Relaxed structures from a DFT study of atomic H adsorbed on bare anatase TiO2(001)

They can include metastable forms and reference structures, such as a clean host or a free molecule. Learned potentials proposed many of the starting structures, and made any amorphous part.

A slab (HO72Ti36, net moment 1 μB), relaxed in r2SCAN+rVV10 with the first 54 atoms held:
109
Lattice="11.3252 0 0 0 11.3252 0 0 0 25" pbc="T T F"
O 3.769 2.027 5
O 7.544 2.027 5
O 11.319 2.027 5
O 3.769 5.802 5
O 7.544 5.802 5
O 11.319 5.802 5
O 3.769 9.577 5
O 7.544 9.577 5
O 11.319 9.577 5
Ti 3.769 3.681 5.552
Ti 7.544 3.681 5.552
Ti 11.319 3.681 5.552
Ti 3.769 7.456 5.552
Ti 7.544 7.456 5.552
Ti 11.319 7.456 5.552
Ti 3.769 11.231 5.552
Ti 7.544 11.231 5.552
Ti 11.319 11.231 5.552
O 1.882 0.134 5.915
O 5.657 0.134 5.915
O 9.432 0.134 5.915
O 1.882 3.909 5.915
O 5.657 3.909 5.915
O 9.432 3.909 5.915
O 1.882 7.684 5.915
O 5.657 7.684 5.915
O 9.432 7.684 5.915
O 3.769 3.637 7.476
O 7.544 3.637 7.476
O 11.319 3.637 7.476
O 3.769 7.412 7.476
O 7.544 7.412 7.476
O 11.319 7.412 7.476
O 3.769 11.187 7.476
O 7.544 11.187 7.476
O 11.319 11.187 7.476
Ti 1.881 3.761 7.87
Ti 5.657 3.761 7.87
Ti 9.432 3.761 7.87
Ti 1.881 7.536 7.87
Ti 5.657 7.536 7.87
Ti 9.432 7.536 7.87
Ti 1.881 11.311 7.87
Ti 5.657 11.311 7.87
Ti 9.432 11.311 7.87
O 1.881 1.839 8.29
O 5.657 1.839 8.29
O 9.432 1.839 8.29
O 1.881 5.614 8.29
O 5.657 5.614 8.29
O 9.432 5.614 8.29
O 1.881 9.389 8.29
O 5.657 9.389 8.29
O 9.432 9.389 8.29
O 1.823 3.733 9.872
O 5.659 3.728 9.857
O 9.491 3.732 9.863
O 1.912 7.511 9.856
O 5.66 7.501 9.86
O 9.399 7.507 9.861
O 1.913 11.278 9.857
O 5.66 11.282 9.862
O 9.397 11.28 9.858
Ti 9.417 5.617 10.248
Ti 1.912 9.396 10.25
Ti 9.4 9.395 10.249
Ti 1.895 1.844 10.255
Ti 9.416 1.846 10.252
Ti 5.658 1.853 10.267
Ti 1.899 5.626 10.252
Ti 5.66 5.625 10.262
Ti 5.658 9.403 10.261
O 11.316 1.699 10.665
O 3.763 1.783 10.679
O 7.552 1.791 10.685
O 3.769 5.537 10.674
O 7.552 5.532 10.686
O 11.316 5.733 10.661
O 3.779 9.318 10.681
O 7.535 9.316 10.679
O 11.319 9.373 10.652
O 5.652 1.992 12.249
O 5.656 5.747 12.247
O 1.875 5.751 12.247
O 1.88 9.507 12.239
O 9.431 9.512 12.236
O 1.862 1.976 12.26
O 9.458 2.024 12.263
O 9.454 5.661 12.273
O 5.66 9.534 12.257
Ti 11.303 1.705 12.535
Ti 11.306 5.87 12.526
Ti 11.318 9.434 12.515
Ti 3.773 1.77 12.595
Ti 7.54 1.792 12.603
Ti 7.534 5.534 12.603
Ti 3.775 5.564 12.592
Ti 3.779 9.317 12.595
Ti 7.538 9.31 12.595
O 11.309 0.006 13.084
O 3.761 0.109 13.135
O 7.561 0.131 13.138
O 3.769 7.649 13.141
O 7.558 7.641 13.129
O 11.308 7.633 13.084
O 0.174 3.887 13.185
O 3.715 3.901 13.163
O 7.527 3.878 13.169
H 1.141 3.851 13.269
